Relaxed structures: P6/mmm LaGa2(10-11) on Pbam PbZrO3(100)

4 cells of LaGa2(10-11) on 1 of PbZrO3(100), with [1-210] along [001]; the film is strained by +1.8% and −4.4% in the plane and +1.0% along its normal. The learned potential PET-MAD placed the film on the substrate, for up to three pairs of terminations. DFT then relaxed up to 6 Å on each side of the interface, with the rest of the substrate held and the rest of the film rigid, and the same atoms of each slab alone.

The interface (40 Ga, 20 La, 84 O, 28 Pb and 28 Zr atoms), relaxed in r2SCAN+rVV10:
200
Lattice="8.193 0 0 0 11.8044 0 0 0 48" pbc="T T F"
O 0.012 1.425 6.522
O 4.096 1.377 6.585
Zr 2.069 1.296 7.137
Zr 6.126 1.264 7.125
Pb 8.155 4.048 7.28
Pb 4.178 4.566 7.34
Pb 8.129 7.485 7.986
O 6.296 2.93 8.104
O 1.898 2.95 8.149
O 2.515 5.718 8.323
O 5.843 5.673 8.302
O 2.061 11.709 8.413
O 6.102 11.785 8.5
O 6.601 8.797 8.606
O 1.728 8.575 8.831
O 0.02 4.567 9.5
Pb 3.655 7.378 9.473
O 4.118 3.993 9.72
Zr 2.071 4.438 9.946
Zr 6.157 10.19 9.886
Zr 1.995 10.26 9.906
Zr 6.132 4.52 9.973
O 4.073 9.98 10.06
Pb 8.167 1.464 10.221
Pb 4.146 1.39 10.262
O 8.188 10.736 10.332
O 6.383 2.796 11.167
O 1.809 2.853 11.218
O 2.296 5.982 11.26
O 2.432 0.032 11.376
O 5.747 0.02 11.392
O 5.976 5.851 11.432
O 6.354 9.026 11.634
O 1.865 9.049 11.668
O 0 1.11 12.559
Pb 0 10.284 12.615
Pb 4.096 10.354 12.572
O 4.096 1.858 12.702
Zr 2.051 7.371 12.803
Zr 6.142 7.371 12.803
Zr 2.051 1.469 12.903
Zr 6.142 1.469 12.903
O 4.096 7.76 13.005
Pb 0 4.382 13.092
Pb 4.096 4.452 13.135
O 0 7.013 13.148
O 1.786 3.086 14.142
O 6.407 3.086 14.142
O 2.232 0 14.324
O 5.961 0 14.324
O 2.439 5.902 14.324
O 5.754 5.902 14.324
O 1.786 8.718 14.505
O 6.407 8.718 14.505
O 0 4.792 15.499
Pb 4.096 7.352 15.512
O 4.096 4.045 15.642
Pb 0 7.422 15.555
Zr 2.051 10.335 15.744
Zr 6.142 10.335 15.744
Zr 2.051 4.433 15.844
Zr 6.142 4.433 15.844
O 4.096 9.947 15.945
Pb 0 1.52 16.032
Pb 4.096 1.45 16.075
O 0 10.694 16.088
O 1.786 2.816 17.082
O 6.407 2.816 17.082
O 2.439 0 17.264
O 5.754 0 17.264
O 2.232 5.902 17.264
O 5.961 5.902 17.264
O 1.786 8.989 17.445
O 6.407 8.989 17.445
O 0 1.11 18.44
Pb 0 10.284 18.495
Pb 4.096 10.354 18.452
O 4.096 1.858 18.582
Zr 2.051 7.371 18.684
Zr 6.142 7.371 18.684
Zr 2.051 1.469 18.784
Zr 6.142 1.469 18.784
O 4.096 7.76 18.886
Pb 0 4.382 18.973
Pb 4.096 4.452 19.015
O 0 7.013 19.028
O 1.786 3.086 20.022
O 6.407 3.086 20.022
O 2.232 0 20.204
O 5.961 0 20.204
O 2.439 5.902 20.204
O 5.754 5.902 20.204
O 1.786 8.718 20.386
O 6.407 8.718 20.386
O 0 4.792 21.38
Pb 0 7.422 21.435
Pb 4.096 7.352 21.393
O 4.096 4.045 21.523
Zr 2.051 10.335 21.624
Zr 6.142 10.335 21.624
Zr 2.051 4.433 21.724
Zr 6.142 4.433 21.724
O 4.096 9.947 21.826
Pb 0 1.494 21.948
O 0 10.766 21.93
Pb 4.096 1.502 22.037
O 1.901 2.794 23
O 6.292 2.794 23
O 2.256 5.868 23.147
O 5.937 5.868 23.148
O 1.69 8.984 23.24
O 6.503 8.984 23.24
O 2.318 11.748 23.248
O 5.875 11.748 23.248
O 4.097 7.811 24.23
O 0 1.207 24.332
Pb 4.096 10.109 24.326
Pb 0 10.222 24.254
O 4.096 1.73 24.528
Zr 2.028 7.383 24.544
Zr 6.165 7.383 24.544
Zr 2.05 1.454 24.668
Zr 6.143 1.454 24.668
Pb 4.097 4.621 24.702
O 0 7.162 24.781
Pb 0 4.352 25.056
O 2.659 5.985 25.937
O 5.534 5.985 25.937
O 1.784 3.043 26.029
O 6.409 3.043 26.029
O 2.236 8.975 26.052
O 5.957 8.975 26.052
O 2.038 0.397 26.541
O 6.155 0.397 26.541
Pb 4.096 7.011 27.228
Zr 1.996 10.393 27.345
Zr 6.197 10.393 27.345
Pb 0 5.931 27.605
O 0 9.935 27.762
O 4.097 10.267 27.963
La 2.013 2.435 28.107
La 6.18 2.435 28.107
Ga 4.097 0.174 29.308
Ga 2.06 6.125 29.533
Ga 6.133 6.125 29.533
Ga 0 0.714 29.808
La 0 8.588 29.771
La 4.097 8.71 29.906
Ga 4.096 4.767 29.959
Ga 0 4.978 30.341
Ga 1.974 11.03 30.303
Ga 6.219 11.03 30.303
Ga 0 2.973 31.762
Ga 4.097 3.511 32.181
Ga 2.045 9.447 32.292
Ga 6.148 9.447 32.292
La 4.097 0.112 32.644
La 2.055 5.907 32.666
La 6.139 5.907 32.666
La 0 11.79 32.844
Ga 0 8.466 33.149
Ga 2.011 2.672 33.199
Ga 6.183 2.673 33.199
Ga 4.097 8.509 33.176
Ga 2.048 1.027 35.07
Ga 6.145 1.027 35.07
Ga 0 6.929 35.07
Ga 4.097 6.929 35.07
La 0 3.564 35.561
La 4.096 3.564 35.561
La 2.048 9.466 35.561
La 6.145 9.466 35.561
Ga 0 0.199 36.053
Ga 4.096 0.199 36.053
Ga 2.048 6.101 36.053
Ga 6.145 6.101 36.053
Ga 2.043 4.531 37.959
Ga 6.139 4.531 37.959
Ga 4.091 10.433 37.959
Ga 8.188 10.433 37.959
La 2.054 1.18 38.335
La 6.15 1.18 38.335
La 0.005 7.082 38.335
La 4.102 7.082 38.335
Ga 4.091 3.713 38.977
Ga 8.188 3.713 38.977
Ga 2.043 9.615 38.977
Ga 6.139 9.615 38.977
Ga 4.092 1.998 40.843
Ga 8.188 1.998 40.843
Ga 2.043 7.9 40.843
Ga 6.14 7.9 40.843
La 2.045 4.502 41.273
La 6.141 4.502 41.273
La 4.093 10.404 41.273
La 8.189 10.404 41.273
Ga 2.043 0.874 41.53
Ga 6.139 0.874 41.53
Ga 4.091 6.777 41.53
Ga 8.187 6.777 41.53

The strained slab of P6/mmm LaGa2(10-11) alone (40 Ga and 20 La atoms), relaxed in r2SCAN+rVV10:
60
Lattice="8.193 0 0 0 11.8044 0 0 0 25.6" pbc="T T F"
Ga 0.004 0.366 6.734
Ga 4.101 0.366 6.734
Ga 2.052 6.268 6.735
Ga 6.149 6.268 6.735
La 2.052 2.666 7.021
La 6.149 2.666 7.021
La 0.004 8.567 7.021
La 4.101 8.568 7.021
Ga 0.004 5.235 7.564
Ga 4.1 5.233 7.563
Ga 2.052 11.137 7.564
Ga 6.149 11.136 7.564
Ga 0.004 3.482 9.37
Ga 4.101 3.482 9.371
Ga 2.052 9.384 9.371
Ga 6.149 9.384 9.37
La 0.003 0.14 9.951
La 4.099 0.14 9.952
La 2.051 6.043 9.952
La 6.147 6.043 9.952
Ga 2.052 2.753 10.434
Ga 6.149 2.753 10.434
Ga 0.004 8.655 10.434
Ga 4.101 8.654 10.434
Ga 2.052 1.146 12.312
Ga 6.149 1.146 12.312
Ga 0.004 7.048 12.312
Ga 4.101 7.048 12.312
La 0.004 3.683 12.804
La 4.1 3.683 12.804
La 2.052 9.585 12.804
La 6.148 9.585 12.804
Ga 0.004 0.318 13.296
Ga 4.1 0.318 13.296
Ga 2.052 6.22 13.296
Ga 6.148 6.22 13.296
Ga 2.047 4.65 15.201
Ga 6.143 4.65 15.201
Ga 4.095 10.552 15.201
Ga 8.191 10.552 15.201
La 2.058 1.299 15.577
La 6.154 1.299 15.577
La 0.009 7.201 15.577
La 4.106 7.201 15.577
Ga 4.095 3.832 16.219
Ga 8.191 3.832 16.219
Ga 2.047 9.734 16.219
Ga 6.143 9.734 16.219
Ga 4.096 2.117 18.085
Ga 8.192 2.117 18.085
Ga 2.047 8.019 18.085
Ga 6.144 8.019 18.085
La 2.049 4.62 18.516
La 6.145 4.62 18.516
La 0 10.523 18.516
La 4.097 10.523 18.516
Ga 2.046 0.993 18.773
Ga 6.143 0.993 18.773
Ga 4.095 6.895 18.773
Ga 8.191 6.895 18.773

The interface (40 Ga, 20 La, 84 O, 28 Pb and 28 Zr atoms), relaxed in r2SCAN+rVV10:
200
Lattice="8.193 0 0 0 11.8044 0 0 0 50.4" pbc="T T F"
O 0.007 1.377 7.485
O 4.104 1.502 7.54
Zr 2.041 1.475 8.078
Zr 6.163 1.473 8.078
Pb 8.182 10.057 8.162
Pb 4.089 4.586 8.352
O 2.058 3.02 9.189
O 6.141 3.011 9.197
O 6.246 11.742 9.274
O 1.964 11.758 9.289
O 2.587 5.87 9.481
O 5.597 5.867 9.481
O 1.409 8.964 9.464
O 6.775 8.955 9.464
Pb 4.096 7.162 10.628
Pb 8.192 7.52 10.563
O 4.095 3.99 10.827
O 8.192 4.584 10.822
Zr 2.071 10.354 10.837
Zr 6.12 10.352 10.839
Zr 1.996 4.463 10.865
Zr 6.194 4.461 10.864
O 4.096 9.983 10.958
Pb 8.191 1.55 11.106
Pb 4.093 1.709 11.175
O 0 10.818 11.249
O 1.896 2.721 12.095
O 6.296 2.724 12.099
O 2.292 5.879 12.35
O 5.897 5.881 12.348
O 1.703 8.872 12.366
O 6.491 8.872 12.365
O 2.407 11.7 12.411
O 5.786 11.702 12.407
O 0 1.11 13.486
Pb 0 10.284 13.541
Pb 4.096 10.354 13.499
O 4.096 1.858 13.628
Zr 2.051 7.371 13.73
Zr 6.142 7.371 13.73
Zr 2.051 1.469 13.83
Zr 6.142 1.469 13.83
O 4.096 7.76 13.932
Pb 0 4.382 14.019
Pb 4.096 4.452 14.062
O 0 7.013 14.074
O 1.786 3.086 15.069
O 6.407 3.086 15.069
O 2.232 0 15.25
O 5.961 0 15.25
O 2.439 5.902 15.25
O 5.754 5.902 15.25
O 1.786 8.718 15.432
O 6.407 8.718 15.432
O 0 4.792 16.426
Pb 4.096 7.352 16.439
Pb 0 7.422 16.482
O 4.096 4.045 16.569
Zr 2.051 10.335 16.67
Zr 6.142 10.335 16.67
Zr 2.051 4.433 16.77
Zr 6.142 4.433 16.77
O 4.096 9.947 16.872
Pb 0 1.52 16.959
Pb 4.096 1.45 17.002
O 0 10.694 17.015
O 1.786 2.816 18.009
O 6.407 2.816 18.009
O 2.439 0 18.19
O 5.754 0 18.19
O 2.232 5.902 18.19
O 5.961 5.902 18.19
O 1.786 8.989 18.372
O 6.407 8.989 18.372
O 0 1.11 19.366
Pb 0 10.284 19.422
Pb 4.096 10.354 19.379
O 4.096 1.858 19.509
Zr 2.051 7.371 19.611
Zr 6.142 7.371 19.611
Zr 2.051 1.469 19.711
Zr 6.142 1.469 19.711
O 4.096 7.76 19.812
Pb 0 4.382 19.899
Pb 4.096 4.452 19.942
O 0 7.013 19.955
O 1.786 3.086 20.949
O 6.407 3.086 20.949
O 2.232 0 21.131
O 5.961 0 21.131
O 2.439 5.902 21.131
O 5.754 5.902 21.131
O 1.786 8.718 21.312
O 6.407 8.718 21.312
O 0 4.792 22.307
Pb 4.096 7.352 22.319
O 4.096 4.045 22.449
Pb 0 7.422 22.362
Zr 2.051 10.335 22.551
Zr 6.142 10.335 22.551
Zr 2.051 4.433 22.651
Zr 6.142 4.433 22.651
Pb 4.097 1.348 22.818
O 4.096 9.947 22.753
Pb 0 1.47 22.902
O 0 10.61 22.909
O 2.389 0.112 23.958
O 5.804 0.112 23.958
O 1.655 2.944 24.026
O 6.538 2.944 24.026
O 2.287 5.918 24.051
O 5.907 5.917 24.051
O 1.915 9.089 24.309
O 6.278 9.089 24.309
O 0 0.981 25.18
Pb 4.096 10.072 25.183
Pb 0 10.239 25.268
O 4.097 1.842 25.403
Zr 2.005 7.324 25.519
Zr 6.188 7.324 25.519
O 4.097 7.777 25.502
Zr 2.085 1.472 25.555
Zr 6.109 1.471 25.555
O 0 7.293 25.597
Pb 0 4.262 25.747
Pb 4.098 4.641 25.809
O 1.446 2.894 26.892
O 6.747 2.895 26.892
O 2.577 5.946 26.957
O 5.617 5.947 26.957
O 1.992 0.046 27.067
O 6.202 0.047 27.068
O 2.115 8.793 27.195
O 6.08 8.794 27.195
Pb 4.097 7.273 28.059
Pb -0.001 1.771 28.208
Zr 2.049 10.338 28.281
Zr 6.147 10.338 28.281
O 4.098 10.489 28.905
O 0.001 10.556 28.919
Ga 2.046 8.415 30.938
Ga 6.151 8.415 30.938
Ga 4.099 2.577 30.971
Ga 0.002 2.631 31.068
La 2.058 4.877 31.06
La 6.138 4.877 31.061
La 0.002 10.738 31.227
La 4.099 10.753 31.212
Ga 2.059 1.479 31.741
Ga 6.138 1.479 31.741
Ga 0.002 7.394 31.751
Ga 4.098 7.393 31.785
Ga 0.002 5.58 33.481
Ga 4.099 5.617 33.527
Ga 2.049 11.638 33.665
Ga 6.149 11.639 33.666
La 0.001 2.33 34.184
La 4.098 2.342 34.18
La 2.049 8.223 34.181
La 6.147 8.223 34.181
Ga 2.047 4.974 34.655
Ga 6.15 4.974 34.655
Ga 0.003 10.831 34.668
Ga 4.099 10.825 34.655
Ga 2.05 3.341 36.536
Ga 6.147 3.341 36.536
Ga 0.002 9.243 36.536
Ga 4.099 9.243 36.536
La 0.002 5.878 37.028
La 4.098 5.878 37.028
La 2.05 11.78 37.028
La 6.147 11.78 37.028
Ga 0.002 2.513 37.52
Ga 4.098 2.513 37.52
Ga 2.05 8.415 37.52
Ga 6.147 8.415 37.52
Ga 4.093 0.942 39.425
Ga 8.19 0.942 39.425
Ga 2.045 6.845 39.425
Ga 6.141 6.845 39.425
La 2.056 3.494 39.801
La 6.152 3.494 39.801
La 0.007 9.396 39.801
La 4.104 9.396 39.801
Ga 2.045 0.124 40.443
Ga 6.141 0.124 40.443
Ga 4.093 6.026 40.443
Ga 8.19 6.026 40.443
Ga 4.094 4.312 42.309
Ga 8.19 4.312 42.309
Ga 2.046 10.214 42.309
Ga 6.142 10.214 42.309
La 4.095 0.913 42.74
La 8.191 0.913 42.74
La 2.047 6.815 42.74
La 6.143 6.815 42.74
Ga 2.045 3.188 42.997
Ga 6.141 3.188 42.997
Ga 4.093 9.09 42.997
Ga 8.189 9.09 42.997
